Relaxed point defects in Ta3AlN (Cmcm)

Each is one defect in a periodic cell, named by the atoms that it adds and removes. Nearby atoms may have rearranged, and its site needn't be the most stable one. Unless it was free, the lattice is the bulk crystal's, which may come from another functional.

One Ta vacancy (Al12N12Ta35), relaxed in r2SCAN:
59
Lattice="-9.5539 0 0 0 -10.7582 0 4.7769 5.3791 8.4197" pbc="T T T"
Ta -7.962 -1.469 0.347
Ta -1.592 -1.469 0.347
Ta -6.396 -6.826 0.358
Ta -3.157 -6.826 0.358
Ta -4.777 -1.418 0.406
Al -8.173 -8.032 1.968
Al -1.381 -8.032 1.968
Al -4.777 -8.131 2.05
Ta -7.982 -4.974 2.064
Ta -1.572 -4.974 2.064
Ta -4.777 -4.926 2.085
Al -6.394 -2.779 2.092
Al -3.16 -2.779 2.092
Al 0 -2.769 2.094
Ta 0 0.385 2.077
Ta -6.403 0.53 2.104
Ta -3.151 0.53 2.104
Ta -6.402 -6.864 3.758
Ta -3.152 -6.864 3.758
Ta -4.777 -1.451 3.793
Ta -1.598 -1.446 3.842
Ta 1.598 -1.446 3.842
Ta 0 -6.798 3.94
N -4.777 -5.421 4.169
N -1.594 -5.372 4.211
N 1.594 -5.372 4.211
N -6.365 0 4.194
N -3.188 0 4.194
N 0 0.012 4.21
Ta -4.777 1.459 4.516
Ta -1.582 1.471 4.543
Ta 1.582 1.471 4.543
Ta -6.362 -3.948 4.554
Ta -3.192 -3.948 4.554
Ta 0 -3.907 4.605
Ta -1.61 -5.856 6.307
Ta 1.61 -5.856 6.307
Ta -4.777 -5.849 6.268
Al -4.777 -2.601 6.338
Al -1.651 -2.612 6.313
Al 1.651 -2.612 6.313
Ta 0 -0.487 6.301
Ta -3.18 -0.398 6.325
Ta 3.18 -0.398 6.325
Al -3.219 2.718 6.306
Al 3.219 2.718 6.306
Al 0 2.762 6.319
Ta -3.173 -3.969 8.046
Ta 3.173 -3.969 8.046
Ta 0 -3.932 7.989
Ta -1.567 1.47 8.028
Ta 1.567 1.47 8.028
Ta -4.777 1.304 8.08
N -4.777 -5.405 8.373
N -1.606 -5.379 8.417
N 1.606 -5.379 8.417
N -3.118 0.002 8.408
N 0 -0.011 8.408
N 3.118 0.002 8.408
